Relaxed structures from a DFT study of interstitial H near the interface of SiO2 on 4H-SiC(1-100)

They can include metastable forms and reference structures, such as a clean host or a free molecule. Learned potentials proposed many of the starting structures, and made any amorphous part.

A periodic cell (C80H5O69Si112, charge -1), relaxed in r2SCAN:
266
Lattice="12.3112 0 0 0 10.0772 0 -0.1149 0.7693 25.09" pbc="T T T"
Si 7.65 5.17 0.183
Si 4.556 5.28 0.173
C 7.788 7.074 0.207
C 1.518 7.185 0.237
C 4.633 7.194 0.156
H 3.064 10.03 0.174
Si 1.506 5.294 0.314
Si 10.775 5.145 0.35
C 10.77 7.037 0.372
C 6.103 4.578 1.049
Si 6.124 2.693 1.139
Si 3.055 2.783 1.117
C 9.178 4.542 1.126
Si 3.084 7.763 1.134
Si 6.191 7.774 1.06
Si 0.011 2.652 1.159
Si 9.211 2.697 1.228
C 0.016 4.538 1.172
C 3.062 4.677 1.181
Si -0.003 7.761 1.187
Si 9.241 7.759 1.203
C 3.071 9.631 1.197
C 12.261 9.639 1.193
C 6.195 9.657 1.161
C 9.219 9.654 1.181
Si 1.527 0.194 2.043
Si 4.62 0.204 2.026
C 1.558 2.087 2.024
C 4.578 2.102 2
Si 7.691 0.189 2.095
Si 10.751 0.186 2.1
C 7.659 2.086 2.068
C 10.771 2.081 2.07
Si 3.073 5.248 2.95
Si 6.137 5.216 2.879
Si 9.206 5.21 2.921
C 0.001 7.1 2.942
C 3.081 7.136 2.917
C 6.176 7.115 2.854
C 9.234 7.107 2.949
Si -0.002 5.199 2.952
Si 1.543 2.704 3.814
Si 4.597 2.707 3.801
Si 7.675 2.703 3.833
Si 10.77 2.7 3.837
C 1.538 4.594 3.839
C 4.612 4.598 3.805
C 7.67 4.591 3.803
C 10.754 4.588 3.817
Si 1.54 7.744 3.828
Si 7.69 7.733 3.819
Si 10.774 7.729 3.842
Si 4.63 7.75 3.788
C 1.528 9.632 3.818
C 4.622 9.639 3.803
C 7.693 9.621 3.847
C 10.763 9.618 3.853
Si -0.002 0.18 4.725
Si 3.074 0.181 4.703
Si 6.148 0.183 4.716
Si 9.229 0.177 4.738
C 0.004 2.078 4.703
C 3.07 2.078 4.697
C 6.133 2.078 4.693
C 9.226 2.075 4.707
Si 1.531 5.221 5.622
Si 4.614 5.222 5.591
Si 7.682 5.219 5.596
Si 10.761 5.218 5.605
C 1.537 7.115 5.605
C 4.623 7.119 5.57
C 7.69 7.112 5.59
C 10.771 7.109 5.609
Si -0.001 2.698 6.484
Si 3.067 2.699 6.478
Si 6.141 2.697 6.474
Si 9.233 2.696 6.487
C -0.017 4.588 6.5
C 3.076 4.591 6.495
C 6.143 4.586 6.473
C 9.227 4.587 6.485
Si -0.005 7.734 6.508
Si 3.083 7.736 6.486
Si 6.155 7.739 6.482
Si 9.23 7.735 6.498
C -0.002 9.622 6.494
C 3.072 9.624 6.476
C 6.152 9.627 6.483
C 9.235 9.623 6.501
C 4.599 2.074 7.341
C 7.688 2.072 7.34
C 1.531 2.072 7.366
C 10.782 2.076 7.362
Si 1.535 10.255 7.382
Si 4.609 10.256 7.367
Si 7.694 10.257 7.38
Si 10.776 10.255 7.395
C 6.162 7.108 8.246
Si -0.027 5.214 8.297
Si 3.078 5.215 8.291
Si 6.146 5.213 8.255
Si 9.227 5.216 8.28
C -0.012 7.107 8.286
C 3.084 7.11 8.265
C 9.231 7.109 8.268
Si 4.602 2.698 9.116
Si 7.697 2.69 9.119
C 7.681 4.584 9.117
C 4.614 9.615 9.127
C 7.701 9.622 9.145
Si 1.523 2.685 9.152
Si 10.776 2.696 9.152
C 1.515 4.576 9.155
C 4.624 4.587 9.176
C 10.748 4.59 9.22
Si 1.539 7.733 9.156
Si 4.64 7.729 9.151
Si 7.694 7.738 9.161
Si 10.753 7.727 9.191
C 1.531 9.62 9.157
C 10.78 9.613 9.164
C 6.132 2.071 9.931
C 3.065 2.053 10.002
C 9.253 2.06 9.959
Si 3.084 10.233 10.03
Si 6.155 10.268 10.008
Si 9.242 10.261 10.049
C -0.002 2.075 10.063
Si -0.006 10.248 10.073
Si 1.511 5.216 10.929
Si 7.664 5.218 10.887
C 1.543 7.111 10.927
C 4.674 7.103 10.929
C 7.694 7.119 10.935
Si 4.67 5.204 10.997
C 10.732 7.108 10.994
Si 10.723 5.217 11.059
Si 6.201 2.64 11.708
Si 9.194 2.617 11.763
Si 3.065 2.701 11.76
C 9.121 4.503 11.822
C 3.054 4.584 11.771
Si -0.011 7.729 11.805
Si 3.128 7.697 11.78
Si 6.183 7.804 11.824
C 3.095 9.575 11.811
C 9.26 9.637 11.825
C 6.149 9.658 11.759
Si -0.027 2.709 11.864
C 6.222 4.544 11.875
C -0.015 4.612 11.932
Si 9.194 7.784 11.873
C -0.003 9.588 11.87
C 7.688 2.021 12.469
C 4.601 2.092 12.592
Si 7.691 10.351 12.64
C 1.541 2.03 12.666
C 10.749 2.047 12.665
Si 1.565 10.213 12.666
Si 4.636 10.281 12.67
Si 10.769 10.262 12.765
O 8.684 4.713 13.232
O 3.276 6.939 13.238
O -0.021 7.067 13.309
O 6.363 7.511 13.449
Si 3.034 5.333 13.46
O 8.966 7.468 13.495
Si 7.084 4.411 13.619
Si 0.137 5.466 13.62
H 10.675 2.456 13.681
O 1.517 2.538 14.041
O 7.662 9.677 14.149
H 4.651 9.821 14.076
Si 4.774 2.969 14.173
O 1.619 5.238 14.231
O 1.715 9.79 14.233
O 4.171 4.517 14.273
Si 7.662 8.056 14.317
O 10.828 9.803 14.347
O 6.356 3.156 14.439
H 1.989 1.918 14.613
O 11.404 5.083 14.791
O 6.885 5.43 14.896
O 4.051 2.206 15.408
O 2.805 7.822 15.732
Si 1.747 9.05 15.663
O 7.672 7.852 15.938
Si 11.188 9.436 15.878
O 0.238 8.543 15.969
Si 6.138 5.304 16.336
Si 11.262 4.719 16.353
O 5.112 6.564 16.417
O 10.945 3.137 16.488
O 9.976 8.718 16.637
O 2.241 10.17 16.748
O 11.53 0.663 16.759
Si 4.098 2.99 16.836
O 5.385 3.945 16.843
Si 4.015 7.653 16.805
O 2.867 4.016 17.029
O 10.013 5.499 16.998
O 4.617 9.171 17.065
O 0.336 5.005 17.19
Si 8.514 8.392 17.236
O 7.314 5.314 17.419
Si 11.683 2.073 17.451
O 0.92 2.497 17.66
Si 3.563 10.275 17.695
Si 1.471 4.016 17.814
O 4.086 1.727 17.872
Si 8.76 5.584 18.02
O 7.787 9.682 17.968
O 3.292 7.222 18.2
O 8.684 7.195 18.361
O 11.063 2.144 18.938
O 8.946 4.41 19.154
O 3.209 9.711 19.182
O 1.803 4.371 19.356
Si 3.356 8.127 19.542
Si 8.038 10.248 19.497
O 9.611 9.842 19.63
O 7.908 1.833 19.772
O 4.827 7.873 20.153
Si 8.585 3.291 20.305
O 11.711 8.202 20.344
O 2.1 7.699 20.444
Si 11.3 2.192 20.537
O 7.042 9.366 20.487
Si 10.689 9.415 20.75
Si 1.224 4.378 20.862
O 0.212 3.125 21.02
O 0.428 5.787 21.048
O 11.556 0.678 21.069
O 9.922 2.824 21.1
Si 0.639 7.395 21.055
Si 6.134 8.115 21.068
O 6.948 6.712 21.223
O 7.794 4.215 21.421
O 2.46 4.173 21.927
O 9.695 9.004 21.948
Si 7.813 5.681 22.148
O 9.258 6.451 22.335
O 5.527 8.356 22.543
O 0.643 7.922 22.57
Si 9.4 7.91 23.068
O 2.964 8.969 23.116
Si 2.765 4.519 23.481
Si 4.5 8.935 23.623
O 4.117 5.429 23.747
O 7.329 5.493 23.7
Si 1.433 8.801 23.651
O 0.8 10.316 23.689
O 4.984 10.504 23.744
O 7.669 0.901 23.859
O 10.518 0.872 23.892
O 1.479 5.43 23.9
O 8.026 8.254 23.907
H 10.715 5.501 24.028
O 10.68 8.131 24.044
Si 12.007 1.041 24.568
Si 6.196 1.121 24.56
Si 9.093 1.206 24.605
O 2.883 3.269 24.553
O 5.986 2.731 24.745
O -0.07 2.661 24.764
O 9.102 2.828 24.814

A periodic cell (C80H5O69Si112, net moment 1 μB), relaxed in HSE06:
266
Lattice="12.3112 0 0 0 10.0772 0 -0.1149 0.7693 25.09" pbc="T T T"
Si 7.628 5.169 0.192
Si 4.531 5.282 0.189
C 7.77 7.074 0.206
C 4.611 7.194 0.167
H 3.036 10.026 0.188
Si 1.482 5.288 0.325
C 1.493 7.178 0.251
Si 10.748 5.143 0.369
C 10.747 7.035 0.382
Si 3.029 2.784 1.131
C 9.151 4.54 1.141
C 6.078 4.578 1.059
Si 3.059 7.76 1.142
Si 6.169 7.771 1.064
Si 12.296 2.644 1.171
Si 6.097 2.692 1.151
Si 9.185 2.695 1.242
C 12.302 4.531 1.184
C 3.037 4.676 1.195
Si 9.216 7.755 1.212
Si 12.284 7.755 1.199
C 3.044 9.628 1.211
C 12.236 9.633 1.211
C 6.168 9.654 1.175
C 9.192 9.65 1.199
Si 4.593 0.201 2.034
C 1.531 2.084 2.039
C 4.551 2.1 2.013
Si 1.5 0.191 2.054
Si 7.663 0.188 2.104
Si 10.723 0.183 2.11
C 7.631 2.084 2.078
C 10.744 2.077 2.082
Si 6.108 5.216 2.881
Si 9.176 5.209 2.925
C 3.052 7.135 2.927
C 6.147 7.115 2.86
Si 3.043 5.249 2.957
Si 12.281 5.196 2.957
C 9.205 7.105 2.959
C 12.285 7.097 2.954
Si 1.512 2.703 3.822
Si 4.566 2.707 3.804
Si 7.644 2.704 3.835
Si 10.739 2.7 3.842
C 1.509 4.593 3.848
C 4.583 4.598 3.81
C 7.639 4.591 3.807
C 10.724 4.587 3.821
Si 1.511 7.743 3.833
Si 4.601 7.75 3.79
Si 7.66 7.732 3.819
Si 10.745 7.728 3.845
C 1.498 9.631 3.83
C 4.591 9.638 3.812
C 7.663 9.62 3.856
C 10.733 9.617 3.863
Si 3.044 0.181 4.706
Si 6.118 0.184 4.715
Si 9.197 0.178 4.738
Si 12.277 0.181 4.728
C 3.041 2.077 4.705
C 6.105 2.077 4.697
C 9.192 2.075 4.714
C 12.28 2.078 4.713
Si 1.498 5.222 5.621
Si 4.58 5.224 5.587
Si 7.648 5.223 5.588
Si 10.728 5.22 5.599
C 1.505 7.116 5.613
C 4.591 7.12 5.575
C 7.657 7.114 5.594
C 10.738 7.111 5.615
Si 3.033 2.701 6.476
Si 6.109 2.7 6.465
Si 9.193 2.701 6.483
Si 12.27 2.701 6.486
C 3.044 4.592 6.497
C 6.109 4.588 6.467
C 9.192 4.59 6.479
C 12.259 4.591 6.498
Si 3.052 7.737 6.486
Si 6.123 7.741 6.477
Si 9.196 7.739 6.492
Si 12.272 7.738 6.505
C 3.038 9.626 6.483
C 6.12 9.628 6.484
C 9.2 9.626 6.504
C 12.273 9.626 6.5
C 4.574 2.074 7.336
C 1.492 2.075 7.363
C 7.649 2.075 7.35
C 10.73 2.081 7.372
Si 1.499 10.258 7.378
Si 4.577 10.256 7.36
Si 7.659 10.259 7.372
Si 10.739 10.26 7.39
Si 6.108 5.22 8.234
C 6.131 7.112 8.246
Si 3.042 5.217 8.284
Si 9.192 5.224 8.257
Si 12.249 5.219 8.28
C 3.053 7.112 8.272
C 9.196 7.116 8.266
C 12.263 7.113 8.287
Si 1.478 2.688 9.138
Si 4.571 2.701 9.093
Si 7.644 2.702 9.116
Si 10.721 2.709 9.149
C 1.476 4.58 9.147
C 7.641 4.59 9.092
Si 4.61 7.728 9.149
C 4.582 9.612 9.124
C 7.665 9.628 9.144
C 4.596 4.59 9.167
C 10.708 4.6 9.198
Si 1.504 7.738 9.151
Si 7.661 7.743 9.151
Si 10.718 7.74 9.178
C 1.492 9.626 9.157
C 10.741 9.627 9.165
C 3.044 2.053 9.958
C 6.092 2.063 9.957
C 9.177 2.074 10.002
C 12.246 2.089 10.047
Si 3.049 10.231 10.017
Si 6.113 10.257 9.993
Si 9.206 10.268 10.036
Si -0.042 10.262 10.073
Si 7.634 5.228 10.838
Si 1.471 5.221 10.911
C 1.51 7.114 10.922
C 4.658 7.105 10.939
C 7.669 7.127 10.935
Si 4.637 5.21 10.977
Si 10.697 5.247 11.004
C 10.698 7.136 10.984
Si 3.016 2.696 11.698
Si 6.057 2.669 11.706
C 3.024 4.58 11.736
Si 9.19 2.677 11.771
C 6.197 4.541 11.849
C 9.104 4.558 11.777
Si -0.04 7.739 11.797
Si 3.096 7.688 11.773
Si 6.17 7.799 11.839
C 3.07 9.561 11.792
C 6.124 9.672 11.763
C 9.213 9.687 11.824
Si 12.236 2.732 11.852
C 12.241 4.629 11.908
Si 9.167 7.813 11.86
C -0.04 9.596 11.868
C 1.49 1.961 12.409
C 4.523 2.094 12.645
C 7.596 2.114 12.61
Si 7.643 10.331 12.65
C 10.708 2.069 12.689
Si 1.547 10.213 12.653
Si 4.579 10.275 12.66
Si 10.758 10.274 12.78
O 8.683 4.948 13.13
O 3.238 6.916 13.229
O -0.052 7.073 13.296
Si 2.988 5.315 13.428
Si 7.148 4.435 13.51
O 6.405 7.507 13.472
O 8.986 7.573 13.495
Si 0.082 5.476 13.6
H 10.667 2.479 13.707
O 7.333 2.825 13.85
H 4.612 9.809 14.064
O 1.562 5.155 14.154
O 1.734 9.7 14.189
O 7.62 9.743 14.17
Si 4.028 2.79 14.288
O 4.039 4.435 14.286
Si 7.684 8.121 14.326
O 10.868 9.808 14.356
O 2.484 2.385 14.656
O 11.422 5.128 14.844
O 6.57 5.05 14.851
H 2.357 1.618 15.226
O 4.871 2.312 15.566
Si 1.852 9.006 15.637
O 2.899 7.766 15.759
O 7.728 7.877 15.923
Si 11.264 9.437 15.887
O 0.331 8.563 16
Si 11.499 4.731 16.41
Si 6.275 5.216 16.426
O 11.125 3.161 16.501
O 5.246 6.473 16.516
O 10.038 8.727 16.637
O 2.463 10.198 16.6
O 11.612 0.677 16.734
Si 4.103 7.548 16.846
Si 4.505 2.918 17.028
O 7.751 5.306 17.007
O 3.158 3.809 17.128
O 0.67 4.925 17.075
O 4.734 9.046 17.096
Si 8.574 8.395 17.241
O 5.683 3.975 17.298
O 10.4 5.537 17.265
Si 11.809 2.063 17.464
O 1.06 2.422 17.683
Si 3.709 10.19 17.672
Si 1.707 3.904 17.813
O 4.355 1.575 17.929
Si 8.961 5.58 18
O 7.833 9.667 17.975
O 3.343 7.126 18.217
O 8.731 7.175 18.335
O 11.152 2.122 18.925
O 8.897 4.405 19.13
O 3.19 9.636 19.101
O 1.915 4.309 19.363
Si 3.367 8.074 19.532
Si 8.054 10.239 19.512
O 9.623 9.835 19.656
O 7.92 1.824 19.778
O 4.837 7.875 20.154
Si 8.59 3.29 20.298
O 2.109 7.693 20.437
O 11.726 8.203 20.361
Si 11.335 2.189 20.529
O 7.046 9.356 20.485
Si 1.274 4.358 20.846
Si 10.703 9.411 20.774
O 9.954 2.843 21.049
O 0.248 3.12 21.003
O 0.471 5.769 20.993
O 11.559 0.681 21.084
Si 0.652 7.379 21.052
Si 6.131 8.117 21.083
O 6.936 6.712 21.248
O 7.813 4.216 21.42
O 2.473 4.168 21.948
O 9.71 8.99 21.968
Si 7.807 5.675 22.161
O 9.246 6.45 22.352
O 5.505 8.375 22.544
O 0.658 7.887 22.572
Si 9.392 7.904 23.085
O 2.941 8.98 23.14
Si 2.753 4.516 23.504
Si 4.478 8.941 23.632
O 7.322 5.483 23.711
Si 1.411 8.789 23.66
O 0.757 10.292 23.703
O 4.097 5.428 23.77
O 4.963 10.506 23.762
O 7.645 0.902 23.883
O 10.489 0.867 23.918
O 1.461 5.418 23.917
O 8.02 8.246 23.927
H 10.681 5.5 24.047
O 10.665 8.113 24.069
Si 11.979 1.03 24.585
Si 6.172 1.122 24.576
Si 9.067 1.206 24.626
O 2.864 3.268 24.574
O -0.093 2.646 24.784
O 5.96 2.729 24.763
O 9.079 2.826 24.832

A periodic cell (C80H5O69Si112, charge -1), relaxed in HSE06:
266
Lattice="12.3112 0 0 0 10.0772 0 -0.1149 0.7693 25.09" pbc="T T T"
Si 7.649 5.17 0.196
Si 4.553 5.281 0.187
C 7.792 7.075 0.213
C 4.635 7.194 0.169
H 3.065 10.026 0.188
Si 1.504 5.295 0.332
C 1.518 7.185 0.253
Si 10.772 5.145 0.371
C 10.769 7.037 0.38
Si 3.054 2.785 1.129
C 9.175 4.54 1.141
C 6.101 4.577 1.06
Si 3.085 7.761 1.147
Si 6.194 7.77 1.072
Si 0.01 2.648 1.174
Si 6.123 2.691 1.154
Si 9.21 2.695 1.245
C 0.014 4.535 1.187
C 3.061 4.678 1.194
Si -0.005 7.759 1.2
Si 9.241 7.755 1.218
C 3.072 9.629 1.211
C 12.261 9.637 1.211
C 6.196 9.654 1.177
C 9.219 9.651 1.2
Si 4.62 0.201 2.038
C 1.558 2.085 2.034
C 4.576 2.101 2.01
Si 1.528 0.192 2.056
Si 7.691 0.188 2.11
Si 10.75 0.184 2.114
C 7.657 2.084 2.079
C 10.771 2.079 2.082
Si 6.136 5.214 2.887
Si 9.204 5.208 2.931
C 3.081 7.134 2.928
C 6.176 7.113 2.863
Si -0.003 5.197 2.962
Si 3.072 5.248 2.961
C 0.001 7.098 2.952
C 9.234 7.104 2.961
Si 1.542 2.702 3.82
Si 4.595 2.705 3.806
Si 7.674 2.701 3.842
Si 10.77 2.698 3.845
C 1.538 4.592 3.847
C 4.612 4.596 3.812
C 7.668 4.59 3.81
C 10.753 4.586 3.824
Si 1.54 7.742 3.835
Si 4.63 7.748 3.795
Si 7.689 7.73 3.827
C 1.528 9.63 3.827
C 4.621 9.637 3.811
Si 10.774 7.726 3.851
C 7.692 9.619 3.857
C 10.763 9.616 3.863
Si -0.002 0.178 4.731
Si 3.074 0.179 4.708
Si 6.147 0.182 4.721
Si 9.228 0.175 4.744
C 0.004 2.075 4.706
C 3.07 2.075 4.7
C 6.132 2.076 4.696
C 9.225 2.073 4.711
Si 1.53 5.22 5.626
Si 4.613 5.221 5.595
Si 7.681 5.218 5.6
Si 10.76 5.216 5.609
C 1.536 7.113 5.609
C 4.622 7.117 5.574
C 7.69 7.11 5.595
C 10.771 7.107 5.615
Si -0.002 2.696 6.483
Si 3.066 2.698 6.476
Si 6.14 2.695 6.473
Si 9.232 2.695 6.486
C -0.018 4.587 6.501
C 3.075 4.589 6.495
C 6.142 4.584 6.473
C 9.227 4.585 6.486
Si -0.006 7.732 6.51
Si 3.082 7.734 6.487
Si 6.155 7.738 6.484
Si 9.23 7.733 6.5
C -0.003 9.62 6.496
C 3.071 9.622 6.477
C 6.151 9.626 6.484
C 9.235 9.621 6.503
C 4.597 2.072 7.337
C 7.687 2.071 7.334
C 1.53 2.07 7.362
C 10.781 2.074 7.358
Si 1.534 10.253 7.38
Si 4.608 10.255 7.364
Si 7.694 10.255 7.377
Si 10.776 10.253 7.394
C 6.162 7.106 8.244
Si -0.029 5.212 8.294
Si 3.076 5.214 8.288
Si 6.145 5.212 8.251
Si 9.227 5.214 8.277
C -0.014 7.104 8.285
C 3.083 7.108 8.264
C 9.23 7.106 8.266
Si 1.522 2.682 9.144
Si 4.599 2.696 9.108
Si 7.696 2.689 9.11
Si 10.777 2.695 9.143
C 1.513 4.574 9.148
C 7.68 4.583 9.109
Si 4.64 7.727 9.146
C 4.614 9.613 9.121
C 7.701 9.62 9.138
C 4.623 4.586 9.169
C 10.746 4.588 9.216
Si 1.538 7.731 9.151
Si 7.694 7.737 9.155
Si 10.751 7.724 9.187
C 1.53 9.618 9.152
C 10.78 9.611 9.16
C 6.13 2.068 9.916
C 9.252 2.058 9.945
C 3.063 2.051 9.991
Si 3.084 10.231 10.021
Si 6.155 10.268 9.995
Si 9.241 10.26 10.04
C -0.002 2.071 10.052
Si -0.007 10.245 10.068
Si 1.508 5.214 10.918
Si 7.664 5.215 10.876
C 1.541 7.109 10.919
C 4.677 7.102 10.921
C 7.693 7.117 10.926
Si 4.671 5.203 10.984
C 10.729 7.106 10.987
Si 10.72 5.213 11.051
Si 6.199 2.639 11.687
Si 9.195 2.617 11.743
Si 3.061 2.701 11.746
C 6.151 9.663 11.744
Si -0.025 2.705 11.846
C 9.118 4.503 11.818
C 3.054 4.584 11.751
Si -0.013 7.723 11.796
Si 3.129 7.696 11.766
Si 6.186 7.809 11.813
C 3.096 9.574 11.796
C 9.259 9.641 11.814
C 6.221 4.54 11.858
C -0.017 4.609 11.92
Si 9.191 7.787 11.86
C -0.004 9.584 11.864
C 7.687 2.031 12.455
C 10.749 2.046 12.645
C 4.6 2.095 12.571
Si 4.636 10.285 12.65
Si 7.69 10.358 12.622
C 1.54 2.029 12.66
Si 1.568 10.209 12.656
Si 10.77 10.263 12.755
O 8.683 4.708 13.205
O 3.277 6.938 13.22
O -0.024 7.055 13.294
Si 3.036 5.335 13.436
O 6.365 7.528 13.436
O 8.962 7.479 13.479
Si 7.088 4.392 13.594
Si 0.141 5.459 13.609
H 10.676 2.456 13.66
O 1.481 2.516 14.019
O 7.661 9.691 14.131
H 4.657 9.83 14.056
Si 4.776 2.976 14.15
O 4.174 4.52 14.244
O 1.625 5.232 14.207
O 1.731 9.772 14.215
Si 7.662 8.073 14.299
O 10.831 9.818 14.341
O 6.354 3.146 14.422
H 2.067 1.997 14.58
O 11.425 5.078 14.796
O 6.872 5.422 14.859
O 4.028 2.225 15.379
O 2.802 7.815 15.734
Si 1.755 9.05 15.651
O 7.678 7.87 15.918
Si 11.191 9.448 15.87
O 0.242 8.561 15.958
Si 6.14 5.298 16.303
Si 11.282 4.714 16.356
O 5.113 6.554 16.406
O 10.961 3.135 16.488
O 9.979 8.727 16.626
O 2.26 10.166 16.732
O 11.527 0.666 16.761
Si 4.107 2.984 16.819
O 5.39 3.94 16.813
Si 4.019 7.643 16.797
O 10.034 5.487 17.008
O 4.628 9.157 17.044
O 2.878 3.998 17.054
O 0.352 4.994 17.196
Si 8.518 8.396 17.222
O 7.329 5.303 17.37
Si 11.688 2.071 17.456
O 0.922 2.49 17.674
Si 3.584 10.265 17.672
O 4.122 1.71 17.836
Si 1.479 4.004 17.829
Si 8.76 5.577 17.998
O 7.797 9.678 17.972
O 3.309 7.223 18.2
O 8.679 7.186 18.33
O 11.067 2.144 18.939
O 8.913 4.411 19.142
O 3.234 9.715 19.162
O 1.802 4.362 19.371
Si 3.362 8.135 19.534
Si 8.029 10.249 19.501
O 9.597 9.843 19.658
O 7.895 1.834 19.774
O 4.82 7.872 20.166
Si 8.566 3.299 20.299
O 2.094 7.732 20.427
O 11.713 8.224 20.367
Si 11.289 2.207 20.538
O 7.028 9.368 20.484
Si 10.682 9.427 20.772
Si 1.219 4.386 20.873
O 0.192 3.148 21.026
O 0.445 5.807 21.045
O 11.536 0.698 21.082
O 9.908 2.842 21.084
Si 0.647 7.415 21.059
Si 6.124 8.123 21.077
O 6.938 6.723 21.245
O 7.784 4.227 21.418
O 2.446 4.177 21.947
O 9.7 9.001 21.973
Si 7.803 5.685 22.16
O 9.247 6.454 22.349
O 5.518 8.376 22.548
O 0.666 7.927 22.577
Si 9.396 7.906 23.086
O 2.965 8.989 23.145
Si 2.759 4.524 23.5
Si 4.501 8.945 23.64
O 7.331 5.492 23.713
Si 1.435 8.806 23.669
O 0.791 10.313 23.71
O 4.109 5.431 23.764
O 4.99 10.509 23.766
O 7.672 0.902 23.885
O 10.516 0.87 23.921
O 1.475 5.431 23.921
O 8.028 8.248 23.933
H 10.704 5.506 24.047
O 10.673 8.113 24.065
Si 12.004 1.04 24.59
Si 6.2 1.122 24.581
Si 9.093 1.207 24.63
O 2.88 3.275 24.568
O -0.072 2.656 24.783
O 5.989 2.729 24.764
O 9.104 2.827 24.834
